Relaxed structures from a DFT study of these cases:
- dicarbonyl(methylcyclopentadienyl)(nitrosyl)molybdenum adsorbed on a full inhibitor layer of butanethiol (bound by BuSH → C4H9S* + ½ H2; 5.9 per nm²) on bare Mo(110)
- the reaction Mo(MeCp)(CO)2(NO) → O* + C8H7MoNO2* (Mo(MeCp)(CO)2(NO) = dicarbonyl(methylcyclopentadienyl)(nitrosyl)molybdenum) at a full inhibitor layer of butanethiol (bound by BuSH → C4H9S* + ½ H2; 5.9 per nm²) on bare Mo(110)
- the reaction [C4H9S]* + Mo(MeCp)(CO)2(NO) → [C4H9S]Mo(MeCp)(CO)(NO)* + CO (Mo(MeCp)(CO)2(NO) = dicarbonyl(methylcyclopentadienyl)(nitrosyl)molybdenum) at a full inhibitor layer of butanethiol (bound by BuSH → C4H9S* + ½ H2; 5.9 per nm²) on bare Mo(110)
- dicarbonyl(methylcyclopentadienyl)(nitrosyl)molybdenum adsorbed on a full inhibitor layer of butanethiol (bound by BuSH → C4H9S* + ½ H2; 5.9 per nm²), less one molecule per cell, on bare Mo(110)
- the reaction Mo(MeCp)(CO)2(NO) → O* + C8H7MoNO2* (Mo(MeCp)(CO)2(NO) = dicarbonyl(methylcyclopentadienyl)(nitrosyl)molybdenum) at a full inhibitor layer of butanethiol (bound by BuSH → C4H9S* + ½ H2; 5.9 per nm²), less one molecule per cell, on bare Mo(110)
- the reaction Mo(MeCp)(CO)2(NO) → Mo(MeCp)(CO)2(NO)* (between the inhibitors; Mo(MeCp)(CO)2(NO) = dicarbonyl(methylcyclopentadienyl)(nitrosyl)molybdenum) at a full inhibitor layer of butanethiol (bound by BuSH → C4H9S* + ½ H2; 5.9 per nm²), less one molecule per cell, on bare Mo(110)
- the reaction [C4H9S]* + Mo(MeCp)(CO)2(NO) → [C4H9S]Mo(MeCp)(CO)(NO)* + CO (Mo(MeCp)(CO)2(NO) = dicarbonyl(methylcyclopentadienyl)(nitrosyl)molybdenum) at a full inhibitor layer of butanethiol (bound by BuSH → C4H9S* + ½ H2; 5.9 per nm²), less one molecule per cell, on bare Mo(110)

They can include metastable forms and reference structures, such as a clean host or a free molecule. Learned potentials proposed many of the starting structures, and made any amorphous part.

A slab (C44H88Mo89NO3S9), relaxed in r2SCAN+rVV10 with the first 44 atoms held:
234
Lattice="12.9631 0 0 -6.1003 11.8623 0 0 0 32.5" pbc="T T F"
Mo 6.482 0 6
Mo 9.15 0.539 6
Mo 11.819 1.078 6
Mo 1.525 1.618 6
Mo 4.194 2.157 6
Mo 6.863 2.696 6
Mo 9.532 3.235 6
Mo -0.762 3.774 6
Mo 1.906 4.314 6
Mo 4.575 4.853 6
Mo 7.244 5.392 6
Mo -3.05 5.931 6
Mo -0.381 6.47 6
Mo 2.288 7.01 6
Mo 4.957 7.549 6
Mo 7.625 8.088 6
Mo -2.669 8.627 6
Mo 0 9.166 6
Mo 2.669 9.706 6
Mo 5.338 10.245 6
Mo -4.957 10.784 6
Mo -2.288 11.323 6
Mo 0 0 8.223
Mo 2.669 0.539 8.223
Mo 5.338 1.078 8.223
Mo 8.007 1.618 8.223
Mo 10.676 2.157 8.223
Mo 0.381 2.696 8.223
Mo 3.05 3.235 8.223
Mo 5.719 3.774 8.223
Mo 8.388 4.314 8.223
Mo -1.906 4.853 8.223
Mo 0.763 5.392 8.223
Mo 3.431 5.931 8.223
Mo 6.1 6.47 8.223
Mo 8.769 7.01 8.223
Mo -1.525 7.549 8.223
Mo 1.144 8.088 8.223
Mo 3.813 8.627 8.223
Mo 6.482 9.166 8.223
Mo -3.813 9.706 8.223
Mo -1.144 10.245 8.223
Mo 1.525 10.784 8.223
Mo 4.194 11.323 8.223
Mo 11.795 1.097 10.422
Mo 1.54 1.605 10.442
Mo 6.839 2.719 10.437
Mo 1.885 4.343 10.442
Mo -3.058 5.954 10.438
Mo 7.61 8.097 10.444
Mo -2.659 8.617 10.45
Mo 2.653 9.713 10.427
Mo 5.347 10.225 10.443
Mo -2.304 11.338 10.422
Mo 0.394 11.843 10.434
Mo 9.148 0.539 10.453
Mo 4.183 2.16 10.462
Mo 9.541 3.236 10.475
Mo -0.775 3.776 10.469
Mo 4.565 4.851 10.453
Mo 7.241 5.385 10.46
Mo -0.4 6.475 10.459
Mo 2.289 6.997 10.459
Mo 4.969 7.542 10.467
Mo 0.013 9.163 10.46
Mo -4.949 10.784 10.451
Mo 6.857 11.856 12.549
Mo 5.337 1.043 12.575
Mo 7.978 1.592 12.554
Mo 0.379 2.666 12.574
Mo 3.072 3.206 12.591
Mo 8.382 4.334 12.642
Mo -1.878 4.819 12.628
Mo 6.106 6.47 12.596
Mo 8.81 6.975 12.613
Mo 1.162 8.079 12.589
Mo 3.833 8.602 12.58
Mo -3.779 9.686 12.561
Mo -1.124 10.237 12.567
Mo 4.213 11.28 12.563
Mo 5.759 3.769 12.691
Mo 0.826 5.377 12.671
Mo 3.427 5.918 12.687
Mo -1.513 7.53 12.702
Mo 6.51 9.177 12.728
Mo 1.541 10.789 12.743
Mo 2.635 0.499 12.768
Mo 10.627 2.093 12.761
S 9.182 0.617 14.381
S 3.969 1.903 14.389
S -1.03 3.404 14.4
S 0.189 9.513 14.436
S -4.882 10.951 14.392
S 5.182 8.004 14.472
S -2.827 6.673 14.626
S 7.159 3.813 14.71
S 2.185 5.248 14.707
H 7.35 6.113 15.511
H 2.334 7.51 15.61
H -2.654 8.884 15.625
H 5.137 10.012 15.753
H 0.095 11.414 15.844
H 1.015 0.852 15.941
H 3.924 3.553 16.05
C 7.083 5.162 15.978
C 2.087 6.536 16.04
C -2.895 7.898 16.03
H 8.953 2.241 16.07
H -1.1 4.979 16.132
C 5.06 8.967 16.067
C 0.048 10.35 16.094
C -5.057 11.636 16.117
C 9.021 1.154 16.154
C 3.889 2.466 16.153
C -1.128 3.89 16.186
H 6.041 5.217 16.312
H 1.043 6.556 16.368
H -3.937 7.902 16.36
H 4.041 8.79 16.422
H -0.963 10.126 16.442
H 8.045 0.786 16.477
H 5.958 2.079 16.534
H 2.895 2.194 16.513
H 10.842 3.592 16.529
H 6.919 11.317 16.457
H 11.102 0.977 16.64
H 0.944 3.516 16.584
H 9.051 4.829 16.733
H 7.091 8.77 16.718
H 2.092 10.127 16.707
H -2.988 11.47 16.653
H 4.055 6.198 16.815
H -0.924 7.524 16.786
C 10.132 0.724 17.085
C 4.999 1.972 17.055
C -0.023 3.366 17.08
C 8.023 4.789 17.113
C -1.961 7.457 17.142
C 6.084 8.591 17.114
C 1.089 9.95 17.116
C -3.968 11.248 17.093
H -0.138 2.291 17.247
C 3.019 6.128 17.17
H 4.019 11.498 17.213
H 4.871 0.908 17.281
H 6.02 7.519 17.324
H 1.019 8.877 17.319
H -3.994 10.17 17.274
H 7.838 3.749 17.401
H 2.851 5.071 17.405
H -2.142 6.398 17.358
H 5.149 3.85 18.074
H 8.109 6.708 18.082
H 1.995 1.22 18.2
H 0.095 5.181 18.211
H 2.999 8.005 18.228
H 5.937 10.454 18.175
H 0.961 11.812 18.178
H 10.002 2.5 18.291
C 5.023 2.794 18.343
H -1.963 9.306 18.253
C 1.96 0.147 18.408
C 9.976 1.415 18.443
C -0.043 4.113 18.415
C 7.901 5.668 18.35
C 2.85 6.943 18.446
C -2.12 8.239 18.44
C 5.88 9.385 18.403
C 0.905 10.744 18.408
H 6.864 5.646 18.708
H 8.984 1.195 18.848
H 7.095 2.361 18.81
H 4.052 2.723 18.847
H 1.815 6.847 18.796
H -3.154 8.139 18.789
H 4.863 9.21 18.772
H -0.112 10.576 18.782
H -5.143 11.812 18.804
H -1.037 4.017 18.868
H 2.012 3.689 18.965
H 12.037 1.195 19.082
H 9.873 5.224 19.127
H 2.936 10.494 19.117
H -2.09 11.817 19.098
H 4.844 6.607 19.222
H -0.127 7.937 19.242
H 7.906 9.209 19.153
C 6.123 2.381 19.307
C 1.014 3.644 19.406
C 11.03 1.019 19.467
C 8.835 5.225 19.469
C 3.805 6.505 19.548
C -1.168 7.758 19.526
C 6.882 9.047 19.498
C 1.915 10.408 19.495
C -3.106 11.673 19.475
H 5.942 1.386 19.723
H 0.838 2.614 19.721
H -1.282 6.685 19.698
H 4.853 11.823 19.727
H 8.597 4.213 19.806
H 3.646 5.458 19.817
H 6.798 8.003 19.806
H -3.197 10.635 19.806
H 1.783 9.387 19.862
H 6.197 3.076 20.146
H 2.876 0.458 20.347
H 1.022 4.267 20.303
H 8.773 5.889 20.336
H 1.821 11.092 20.342
H 10.916 1.596 20.387
H 6.727 9.671 20.382
H 3.682 7.105 20.453
H -1.346 8.263 20.477
H -0.833 10.468 20.979
O 8.269 1.862 21.722
O 3.863 2.756 21.825
C -0.797 10.538 22.055
N 7.318 1.464 22.287
C 4.626 2.038 22.309
H 1.327 10.045 22.533
H -2.887 11.107 22.592
C 0.34 10.315 22.878
C -1.882 10.875 22.912
Mo 5.87 0.727 23.1
C -0.044 10.521 24.229
C -1.434 10.86 24.256
C 6.024 1.879 24.697
H 0.589 10.407 25.097
H -3.133 11.699 25.262
C -2.268 11.071 25.476
O 6.111 2.503 25.661
H -2.637 10.113 25.852
H -1.696 11.541 26.276

A slab (C44H88Mo89NO3S9), relaxed in r2SCAN+rVV10 with the first 44 atoms held:
234
Lattice="12.9631 0 0 -6.1003 11.8623 0 0 0 32.5" pbc="T T F"
Mo 6.482 0 6
Mo 9.15 0.539 6
Mo 11.819 1.078 6
Mo 1.525 1.618 6
Mo 4.194 2.157 6
Mo 6.863 2.696 6
Mo 9.532 3.235 6
Mo -0.762 3.774 6
Mo 1.906 4.314 6
Mo 4.575 4.853 6
Mo 7.244 5.392 6
Mo -3.05 5.931 6
Mo -0.381 6.47 6
Mo 2.288 7.01 6
Mo 4.957 7.549 6
Mo 7.625 8.088 6
Mo -2.669 8.627 6
Mo 0 9.166 6
Mo 2.669 9.706 6
Mo 5.338 10.245 6
Mo -4.957 10.784 6
Mo -2.288 11.323 6
Mo 0 0 8.223
Mo 2.669 0.539 8.223
Mo 5.338 1.078 8.223
Mo 8.007 1.618 8.223
Mo 10.676 2.157 8.223
Mo 0.381 2.696 8.223
Mo 3.05 3.235 8.223
Mo 5.719 3.774 8.223
Mo 8.388 4.314 8.223
Mo -1.906 4.853 8.223
Mo 0.763 5.392 8.223
Mo 3.431 5.931 8.223
Mo 6.1 6.47 8.223
Mo 8.769 7.01 8.223
Mo -1.525 7.549 8.223
Mo 1.144 8.088 8.223
Mo 3.813 8.627 8.223
Mo 6.482 9.166 8.223
Mo -3.813 9.706 8.223
Mo -1.144 10.245 8.223
Mo 1.525 10.784 8.223
Mo 4.194 11.323 8.223
Mo 9.148 0.542 10.446
Mo 11.796 1.099 10.422
Mo 1.545 1.606 10.446
Mo 6.837 2.719 10.432
Mo 1.886 4.346 10.445
Mo 9.9 5.939 10.442
Mo 7.614 8.093 10.449
Mo -2.654 8.619 10.439
Mo 2.654 9.715 10.427
Mo 5.353 10.222 10.437
Mo -4.951 10.785 10.449
Mo -2.303 11.334 10.426
Mo 0.392 11.845 10.436
Mo 4.179 2.162 10.467
Mo 9.551 3.244 10.497
Mo -0.765 3.767 10.463
Mo 4.557 4.857 10.452
Mo 7.241 5.377 10.451
Mo -0.414 6.466 10.476
Mo 2.287 7.001 10.459
Mo 4.967 7.543 10.467
Mo 0.017 9.171 10.46
Mo 6.851 11.859 12.538
Mo 5.332 1.041 12.577
Mo 7.966 1.597 12.558
Mo 0.372 2.677 12.569
Mo 3.083 3.206 12.608
Mo 6.108 6.468 12.603
Mo 8.768 6.982 12.589
Mo -1.516 7.529 12.626
Mo 1.154 8.086 12.598
Mo 3.837 8.609 12.577
Mo -3.763 9.682 12.561
Mo -1.124 10.236 12.585
Mo 4.217 11.279 12.558
Mo 10.617 2.092 12.749
Mo 5.76 3.774 12.676
Mo 8.359 4.322 12.655
Mo 0.832 5.393 12.668
Mo 3.428 5.921 12.701
Mo 6.512 9.184 12.74
Mo 1.556 10.801 12.732
Mo 2.618 0.495 12.766
Mo -1.898 4.846 12.752
S 9.177 0.587 14.364
S 3.928 1.844 14.399
S -1.013 3.329 14.421
S 5.188 7.94 14.445
S 0.26 9.572 14.433
S -4.921 10.874 14.354
S -2.801 6.411 14.512
S 7.139 3.689 14.699
S 2.175 5.196 14.703
H -2.178 8.461 15.597
H 7.365 5.919 15.675
H -0.894 7.249 15.739
H 2.355 7.433 15.651
C -1.968 7.419 15.855
H 5.182 9.841 15.86
H 0.237 11.44 15.889
H 1.008 0.632 16.056
C 9.106 1.125 16.139
H 9.097 2.213 16.06
H 3.834 3.425 16.13
H -0.885 4.983 16.092
C 7.023 4.952 16.053
C 2.093 6.456 16.065
C 5.113 8.779 16.109
C 0.186 10.37 16.108
C -5.033 11.405 16.129
C 3.811 2.334 16.184
C -1.045 3.909 16.183
H 5.963 5.029 16.313
H 1.049 6.49 16.394
H 8.125 0.811 16.502
H 11.192 0.853 16.543
H 2.815 2.034 16.517
H 10.899 3.738 16.538
H 4.105 8.581 16.481
H -0.815 10.145 16.488
H 6.971 11.032 16.493
H -2.935 11.236 16.515
H 5.88 1.978 16.606
H 0.987 3.429 16.631
H 2.246 10.113 16.638
H 7.165 8.498 16.676
H 8.913 4.472 16.92
H 4.046 6.06 16.854
C 10.23 0.633 17.022
C -3.88 10.961 17
C 4.908 1.81 17.086
C 0.001 3.302 17.092
C 6.166 8.345 17.105
H -3.877 9.868 17.094
C 1.257 9.921 17.074
H 4.079 11.407 17.136
H 4.806 0.73 17.231
H -0.165 2.227 17.212
C 7.858 4.452 17.22
C 3.005 6.02 17.199
H 1.187 8.84 17.224
C -2.447 7.077 17.251
H 6.074 7.272 17.298
H 7.617 3.399 17.406
H 2.804 4.968 17.433
H -2.409 5.996 17.415
H -3.497 7.37 17.36
H -0.542 7.525 18.139
H 10.23 2.395 18.249
H 3.039 7.898 18.243
H -1.673 8.86 18.176
H 6.085 10.193 18.201
H 1.147 11.725 18.234
H 2.167 0.841 18.252
H 4.981 3.606 18.253
H 0.1 5.071 18.304
H 7.918 6.284 18.341
C -1.596 7.776 18.31
C 10.15 1.312 18.391
C 4.863 2.531 18.434
C 6.026 9.122 18.415
C 1.121 10.646 18.411
C -3.978 11.616 18.378
C -0.033 3.992 18.457
C 7.688 5.23 18.517
C 2.848 6.846 18.469
H 9.157 1.145 18.822
H 6.636 5.193 18.826
H 1.805 6.795 18.807
H 5.024 8.954 18.824
H 0.127 10.44 18.828
H -4.962 11.404 18.808
H 3.87 2.406 18.881
H -1.028 3.869 18.901
H -1.901 11.324 18.931
H 12.211 0.941 18.955
H 6.917 2.097 18.986
H 2.026 3.604 19
H 3.187 10.367 18.995
H 8.078 8.839 19.052
H 9.622 4.704 19.332
H 4.82 6.465 19.278
C 11.209 0.844 19.378
C 5.917 2.058 19.423
C 1.027 3.482 19.422
C 2.19 10.276 19.43
C -2.898 11.174 19.353
C 7.068 8.755 19.463
H 0.888 2.421 19.643
C 8.571 4.689 19.633
C 3.775 6.39 19.588
H -2.998 10.113 19.595
H 4.964 11.658 19.648
H 5.736 1.03 19.742
C -1.984 7.393 19.732
H 6.938 7.729 19.812
H 2.075 9.245 19.774
H 8.315 3.657 19.88
H 3.585 5.348 19.859
H -1.813 6.33 19.909
H -3.043 7.589 19.922
H 11.172 1.43 20.299
H 5.926 2.681 20.32
H 7.008 9.415 20.332
H 2.147 10.933 20.3
H -2.951 11.743 20.283
H 0.998 4.023 20.37
H 8.481 5.282 20.546
H 3.651 6.997 20.488
H -1.404 7.948 20.471
H 0.033 9.523 21.204
O 8.389 1.527 21.487
H -2.598 10.042 21.939
N 7.612 0.959 22.166
O 3.922 1.522 22.261
C 0.159 9.661 22.267
H 2.381 9.671 22.513
C 4.882 0.987 22.613
C -2.355 9.681 22.938
H -2.668 8.635 22.998
C 1.401 9.736 22.962
C -0.893 9.791 23.218
Mo 0.379 11.843 23.194
H -2.942 10.248 23.661
C 1.125 9.927 24.338
C -0.296 9.964 24.492
C 6.657 1.218 24.725
H 1.852 10.005 25.131
H -0.83 10.085 25.422
O 6.778 1.903 25.643

A slab (C40H79Mo89NO3S8), relaxed in r2SCAN+rVV10 with the first 44 atoms held:
220
Lattice="12.9631 0 0 -6.1003 11.8623 0 0 0 32.5" pbc="T T F"
Mo 6.482 0 6
Mo 9.15 0.539 6
Mo 11.819 1.078 6
Mo 1.525 1.618 6
Mo 4.194 2.157 6
Mo 6.863 2.696 6
Mo 9.532 3.235 6
Mo -0.762 3.774 6
Mo 1.906 4.314 6
Mo 4.575 4.853 6
Mo 7.244 5.392 6
Mo -3.05 5.931 6
Mo -0.381 6.47 6
Mo 2.288 7.01 6
Mo 4.957 7.549 6
Mo 7.625 8.088 6
Mo -2.669 8.627 6
Mo 0 9.166 6
Mo 2.669 9.706 6
Mo 5.338 10.245 6
Mo -4.957 10.784 6
Mo -2.288 11.323 6
Mo 0 0 8.223
Mo 2.669 0.539 8.223
Mo 5.338 1.078 8.223
Mo 8.007 1.618 8.223
Mo 10.676 2.157 8.223
Mo 0.381 2.696 8.223
Mo 3.05 3.235 8.223
Mo 5.719 3.774 8.223
Mo 8.388 4.314 8.223
Mo -1.906 4.853 8.223
Mo 0.763 5.392 8.223
Mo 3.431 5.931 8.223
Mo 6.1 6.47 8.223
Mo 8.769 7.01 8.223
Mo -1.525 7.549 8.223
Mo 1.144 8.088 8.223
Mo 3.813 8.627 8.223
Mo 6.482 9.166 8.223
Mo -3.813 9.706 8.223
Mo -1.144 10.245 8.223
Mo 1.525 10.784 8.223
Mo 4.194 11.323 8.223
Mo 11.799 1.092 10.437
Mo 6.838 2.72 10.442
Mo 1.884 4.344 10.432
Mo 7.261 5.364 10.429
Mo 2.312 7 10.433
Mo 4.974 7.548 10.45
Mo 7.608 8.095 10.444
Mo -2.657 8.613 10.448
Mo 0.006 9.169 10.45
Mo 2.648 9.72 10.432
Mo 5.359 10.221 10.428
Mo -2.311 11.343 10.423
Mo 0.396 11.845 10.432
Mo 9.136 0.536 10.45
Mo 1.543 1.611 10.451
Mo 4.185 2.168 10.458
Mo 9.554 3.236 10.494
Mo -0.773 3.757 10.467
Mo 4.551 4.858 10.465
Mo -3.043 5.942 10.458
Mo -0.393 6.462 10.499
Mo -4.955 10.78 10.461
Mo 5.314 1.053 12.56
Mo 7.977 1.596 12.571
Mo 0.398 2.723 12.587
Mo 3.047 3.271 12.627
Mo 8.368 4.309 12.648
Mo 0.846 5.428 12.59
Mo 6.127 6.452 12.577
Mo 8.765 6.987 12.59
Mo 1.178 8.059 12.601
Mo 3.817 8.643 12.553
Mo -3.807 9.691 12.568
Mo -1.156 10.271 12.552
Mo 4.218 11.274 12.57
Mo 6.837 11.843 12.558
Mo 10.634 2.088 12.714
Mo 5.761 3.767 12.712
Mo 3.434 5.917 12.663
Mo -1.476 7.581 12.735
Mo 2.634 0.518 12.758
Mo -1.907 4.852 12.771
Mo 6.498 9.162 12.754
Mo 1.515 10.772 12.768
S 5.063 7.67 14.342
S 9.035 0.372 14.354
S 4.005 1.951 14.367
S -1.028 3.242 14.414
S 0.084 9.318 14.352
S -4.855 10.964 14.384
S -2.804 6.475 14.451
S 7.222 3.601 14.682
H 7.448 5.793 15.741
H 1.391 0.753 16.084
C 7.237 4.788 16.117
H -2.642 8.198 16.067
C 9.019 0.529 16.202
C 4.134 2.367 16.172
C -1.004 2.856 16.217
H 4.301 3.446 16.176
C -2.725 7.115 16.186
C 5.023 7.588 16.188
C 0.127 9.602 16.183
C -4.772 11.526 16.158
H 6.163 1.711 16.316
H 11.907 1.766 16.252
H 1.126 3.035 16.331
H 7.126 8.004 16.297
H 2.237 9.327 16.309
H 0.109 10.691 16.282
H -2.69 11.067 16.336
H 9.093 1.605 16.369
H 5.004 6.525 16.424
H 4.976 11.804 16.356
H 8.03 0.198 16.528
H -0.643 6.719 16.495
H 4.067 8.022 16.486
H 3.149 2.174 16.6
H 6.234 4.771 16.553
H 9.263 6.887 16.621
H -0.809 9.206 16.58
H -5.733 11.258 16.604
H 11.046 3.264 16.657
H 9.267 4.399 16.653
H 1.318 7.9 16.734
H 6.105 9.37 16.701
C 6.207 8.286 16.827
C 1.341 8.991 16.844
C 5.238 1.623 16.897
C 0.25 3.356 16.906
H 0.279 4.45 16.905
H 3.857 10.568 16.868
C -3.61 10.93 16.918
C 4.038 11.647 16.902
H 4.995 0.558 16.955
H -1.708 5.438 17.036
C -1.597 6.526 17
H -3.759 9.849 17.013
C 8.274 4.27 17.099
H 8.128 3.19 17.207
H 2.899 0.751 18.191
H 5.673 3.257 18.215
C 10.277 0.263 18.347
H 10.427 1.349 18.341
H 0.343 1.728 18.3
C 5.441 2.192 18.3
C 0.322 2.823 18.335
O 4.08 5.337 18.345
C 6.335 7.929 18.307
C 1.422 9.378 18.319
C -3.455 11.556 18.304
H 8.404 5.961 18.435
H 6.393 6.841 18.397
C -1.57 7.083 18.42
H -1.466 8.172 18.377
H 1.49 10.469 18.396
C 8.24 4.881 18.493
H 8.473 8.242 18.487
H 7.493 1.542 18.562
H 2.459 3.074 18.608
H 3.54 9.056 18.576
H -1.457 10.78 18.624
H 6.263 11.611 18.582
H 0.514 6.607 18.776
H 5.422 8.214 18.839
H 0.491 9.098 18.822
H 7.507 9.665 18.848
H -4.417 11.541 18.827
H 9.334 0.091 18.878
H 4.503 2.137 18.86
H -0.601 3.086 18.868
H 7.238 4.742 18.918
H -2.536 6.896 18.903
H 10.283 4.354 18.99
H 2.566 7.648 18.976
C 7.545 8.581 18.956
C 2.602 8.739 19.034
C 6.537 1.491 19.089
C 1.525 3.333 19.111
C 5.316 11.461 19.103
H 6.301 0.437 19.249
H 1.505 4.42 19.201
H 5.159 10.386 19.197
C -2.407 10.859 19.159
C -0.456 6.487 19.265
C 9.28 4.253 19.413
H -0.611 5.417 19.423
H -2.725 9.846 19.416
H 9.086 3.186 19.55
N 4.251 5.265 19.509
H 7.616 8.362 20.024
H 11.525 0.012 20.108
H 6.671 1.953 20.071
H 1.556 2.912 20.117
H 2.635 9.017 20.091
H -2.224 11.403 20.088
H -0.392 6.957 20.248
H 9.294 4.722 20.401
H 7.309 6.248 20.644
Mo 4.529 5.186 21.308
C 4.136 3.264 21.43
C 6.692 6.132 21.52
O 3.951 2.129 21.552
H 5.581 8.07 21.619
C 2.629 5.536 21.692
O 1.528 5.764 21.955
C 5.777 7.091 22.03
H 7.237 4.09 22.241
C 6.641 4.984 22.353
C 5.167 6.526 23.182
C 5.698 5.229 23.401
H 4.417 7.003 23.797
H 5.472 3.276 24.264
C 5.402 4.325 24.553
H 4.402 4.501 24.948
H 6.117 4.494 25.363

A slab (C40H79Mo89NO3S8), relaxed in r2SCAN+rVV10 with the first 44 atoms held:
220
Lattice="12.9631 0 0 -6.1003 11.8623 0 0 0 32.5" pbc="T T F"
Mo 6.482 0 6
Mo 9.15 0.539 6
Mo 11.819 1.078 6
Mo 1.525 1.618 6
Mo 4.194 2.157 6
Mo 6.863 2.696 6
Mo 9.532 3.235 6
Mo -0.762 3.774 6
Mo 1.906 4.314 6
Mo 4.575 4.853 6
Mo 7.244 5.392 6
Mo -3.05 5.931 6
Mo -0.381 6.47 6
Mo 2.288 7.01 6
Mo 4.957 7.549 6
Mo 7.625 8.088 6
Mo -2.669 8.627 6
Mo 0 9.166 6
Mo 2.669 9.706 6
Mo 5.338 10.245 6
Mo -4.957 10.784 6
Mo -2.288 11.323 6
Mo 0 0 8.223
Mo 2.669 0.539 8.223
Mo 5.338 1.078 8.223
Mo 8.007 1.618 8.223
Mo 10.676 2.157 8.223
Mo 0.381 2.696 8.223
Mo 3.05 3.235 8.223
Mo 5.719 3.774 8.223
Mo 8.388 4.314 8.223
Mo -1.906 4.853 8.223
Mo 0.763 5.392 8.223
Mo 3.431 5.931 8.223
Mo 6.1 6.47 8.223
Mo 8.769 7.01 8.223
Mo -1.525 7.549 8.223
Mo 1.144 8.088 8.223
Mo 3.813 8.627 8.223
Mo 6.482 9.166 8.223
Mo -3.813 9.706 8.223
Mo -1.144 10.245 8.223
Mo 1.525 10.784 8.223
Mo 4.194 11.323 8.223
Mo 11.798 1.092 10.437
Mo 1.544 1.611 10.45
Mo 6.838 2.721 10.441
Mo 1.884 4.344 10.431
Mo 7.262 5.365 10.429
Mo 2.313 7 10.433
Mo 7.608 8.096 10.443
Mo -2.657 8.613 10.448
Mo 2.648 9.72 10.433
Mo 5.358 10.221 10.429
Mo -2.311 11.344 10.423
Mo 0.396 11.845 10.431
Mo 9.136 0.536 10.45
Mo 4.185 2.168 10.457
Mo 9.554 3.236 10.494
Mo -0.774 3.757 10.467
Mo 4.552 4.859 10.466
Mo -3.043 5.943 10.458
Mo -0.393 6.463 10.499
Mo 4.975 7.549 10.451
Mo 0.007 9.169 10.45
Mo -4.955 10.781 10.461
Mo 5.315 1.054 12.56
Mo 7.974 1.596 12.57
Mo 0.397 2.723 12.585
Mo 3.048 3.269 12.628
Mo 8.368 4.31 12.648
Mo 0.846 5.427 12.59
Mo 6.127 6.453 12.579
Mo 8.766 6.988 12.59
Mo 1.179 8.059 12.603
Mo 3.817 8.64 12.556
Mo -3.807 9.692 12.569
Mo -1.156 10.272 12.552
Mo 4.218 11.273 12.569
Mo 6.838 11.844 12.558
Mo 10.632 2.087 12.714
Mo 5.76 3.768 12.711
Mo 3.431 5.914 12.659
Mo -1.476 7.581 12.736
Mo 2.633 0.517 12.758
Mo -1.907 4.853 12.772
Mo 6.5 9.165 12.753
Mo 1.515 10.772 12.769
S 5.081 7.688 14.346
S 9.036 0.377 14.353
S 4.003 1.948 14.368
S -1.03 3.242 14.41
S 0.084 9.319 14.352
S -4.855 10.968 14.386
S -2.806 6.478 14.454
S 7.218 3.606 14.683
H 7.446 5.801 15.734
H 1.402 0.77 16.073
C 7.229 4.799 16.112
H -2.652 8.213 16.06
C 9.021 0.548 16.2
C 4.14 2.371 16.17
C -1.004 2.879 16.217
H 4.317 3.45 16.168
C -2.732 7.13 16.185
C 5.032 7.619 16.193
C 0.124 9.612 16.182
C -4.772 11.544 16.156
H 6.162 1.697 16.314
H 11.902 1.789 16.268
H 1.127 3.045 16.331
H 7.14 8.01 16.319
H 2.235 9.345 16.312
H 0.105 10.701 16.275
H -2.696 11.065 16.346
H 9.097 1.626 16.358
H 4.999 6.557 16.436
H 4.978 11.826 16.36
H 8.032 0.222 16.528
H 6.224 4.788 16.544
H -0.649 6.745 16.508
H 4.08 8.066 16.482
H 3.153 2.19 16.602
H 9.255 6.903 16.619
H -0.811 9.215 16.58
H -5.738 11.29 16.6
H 11.048 3.296 16.652
H 9.255 4.399 16.654
H 1.32 7.915 16.741
H 6.131 9.391 16.701
C 6.218 8.307 16.837
C 1.339 9.007 16.847
C 5.238 1.622 16.897
C 0.251 3.385 16.897
H 0.288 4.478 16.871
H 3.858 10.59 16.874
C -3.62 10.942 16.926
C 4.039 11.669 16.904
H 4.984 0.559 16.963
H -1.711 5.461 17.048
C -1.606 6.55 17.007
H -3.78 9.864 17.028
C 8.261 4.282 17.101
H 8.107 3.203 17.218
H 2.9 0.769 18.189
H 5.699 3.26 18.2
C 10.273 0.29 18.349
H 10.416 1.377 18.34
H 0.327 1.786 18.326
C 5.448 2.2 18.296
C 0.315 2.882 18.337
C 6.326 7.962 18.321
C 1.416 9.399 18.321
C -3.464 11.577 18.308
O 4.125 5.332 18.366
H 8.396 5.987 18.417
H 6.38 6.875 18.421
C -1.589 7.113 18.426
H -1.492 8.202 18.378
H 1.48 10.491 18.394
C 8.233 4.908 18.488
H 8.463 8.26 18.544
H 7.49 1.526 18.577
H 2.453 3.1 18.629
H 3.534 9.091 18.585
H -1.473 10.785 18.639
H 6.264 11.655 18.586
H 0.496 6.653 18.797
H 5.407 8.253 18.839
H 0.485 9.118 18.822
H -4.428 11.574 18.828
H 9.331 0.112 18.88
H 4.506 2.167 18.852
H -0.608 3.164 18.859
H 7.233 4.775 18.92
H -2.557 6.921 18.904
H 7.502 9.699 18.852
H 10.276 4.369 18.969
H 2.568 7.676 18.98
C 7.528 8.617 18.984
C 2.597 8.767 19.04
C 6.529 1.49 19.096
C 1.518 3.399 19.107
C 5.317 11.498 19.106
H 1.52 4.489 19.154
H 5.168 10.421 19.201
C -2.424 10.876 19.17
H 6.279 0.439 19.26
C -0.476 6.528 19.281
C 9.278 4.289 19.409
H -0.625 5.458 19.442
H -2.752 9.867 19.432
N 4.306 5.234 19.527
H 9.075 3.227 19.571
H 11.521 0.05 20.112
H 6.659 1.956 20.076
H 1.526 3.017 20.13
H 7.57 8.422 20.058
H 2.624 9.045 20.096
H -2.24 11.424 20.096
H -0.422 7.003 20.262
H 9.312 4.781 20.384
H 7.281 6.338 20.645
Mo 4.583 5.111 21.323
C 4.065 3.218 21.416
O 3.823 2.092 21.52
C 6.727 6.079 21.533
C 2.709 5.595 21.698
H 7.372 3.975 21.921
O 1.625 5.907 21.944
H 5.585 7.948 21.984
C 6.763 4.824 22.196
C 5.829 6.926 22.233
C 5.892 4.891 23.329
C 5.316 6.183 23.335
H 5.769 2.827 23.908
H 4.601 6.542 24.06
C 5.697 3.82 24.352
H 4.724 3.906 24.836
H 6.464 3.893 25.128
